Ag2TeF6 (P-31m)

Ag2TeF6 was derived from Li2TeF6 (P-31m; itself a constructed crystal) by replacing Li by Ag.

HSE06: hybrid DFT (our DFT code), gave the structure
r2SCAN: meta-GGA DFT (our DFT code), relaxed for itself
SevenNet-l3i5+D3(BJ): machine-learned potential, relaxed for itself

Computing times, on virtual CPUs of a shared AMD EPYC server
Method | k-points | One run
HSE06 (our DFT code) | 6×6×5 | 40 s on 4 CPUs
HSE06 (VASP) | 3×3×3 | not given
r2SCAN (our DFT code) | 6×6×5 | 31 s on 1 CPU
rSCAN (GPAW) | 6×6×5 | not given
TASK (VASP) | 6×6×5 | not given
DD-RSH-CAM (our DFT code) | 3×3×3 | 39 s on 1 CPU
HSE06+BSE (VASP) | 7×7×6 | not given
SevenNet-l3i5+D3(BJ) | n/a | under 1 s on 1 CPU
One run is the wall time to compute the 9-atom cell from scratch, at fixed geometry with those k-points, plus any analysis of its bands, orbitals and charges, which differs between methods. One run of DD-RSH-CAM (our DFT code) leaves out the run for its permittivity. Semilocal runs correct the energies, forces and stresses of HSE06 (VASP) for a coarse k-mesh, and a single run's time leaves them out. The time of a method with +BSE in its name includes its semilocal bands and screening, but not the run whose gap it borrows.

A machine-learned potential finds that this structure, once disturbed, distorts and gains at least 11 meV per atom. Spin-orbit coupling is left out of the properties listed below, though the crystal holds Te.

The crystal is trigonal, P-31m (No. 162), with a = 5.837 Å, c = 5.168 Å. Its sites are Ag 2c (1/3, 2/3, 0); F 6k (0, 0.2894, 0.267); Te 1b (0, 0, 1/2).

At 0 K, HSE06 finds it unstable, with imaginary vibration at the zone centre (down to 145i cm⁻¹).

Property | Method and value
Band gap (eV) | HSE06 gives 3.06, r2SCAN gives 1.97
Formation energy (eV/atom) | HSE06 gives −1.640, r2SCAN gives −1.705, SevenNet-l3i5+D3(BJ) gives −1.641
Volume per atom (Å³) | HSE06 gives 16.94, r2SCAN gives 16.19, SevenNet-l3i5+D3(BJ) gives 16.55
Harmonic-mean electron mass (m_e) | r2SCAN gives 0.581
Harmonic-mean hole mass (m_e) | r2SCAN gives 1.00

In HSE06 the gap is indirect; the valence edge is mainly F p, Ag d and Te s. The hybrid DD-RSH-CAM in our DFT code disagrees on the band gap, giving 4.96 eV. LDA in the program GPAW has no result, as it relaxes the crystal to another structure. Local-orbital LDA+U in the program SIESTA has no result, as it relaxes the crystal to another structure. Excitons were added by the Bethe-Salpeter equation (HSE06+BSE, in VASP), on r2SCAN bands moved rigidly to the gap of HSE06. In tests, such excitons' binding energies lay 10 to 90% above those of published calculations. The ions are held still. In a polar crystal their screening weakens the real binding, at times severalfold if it is well under 1 eV. The equation's k-mesh and limited bands can put its refractive index 5% off, or 10% near the absorption edge. HSE06's gap is often 1 to 3 eV too narrow in a wide-gap crystal, and about 1 eV in a thin film, which puts the excitons too low by as much, and an index up to 15% too high. In HSE06+BSE, the lowest direct exciton's binding energy is 1.20 eV, the lowest bright exciton's energy is 2.75 eV and the mean refractive index at 589 nm is 1.98. The binding energy counts from the smallest direct gap, and that exciton is bright.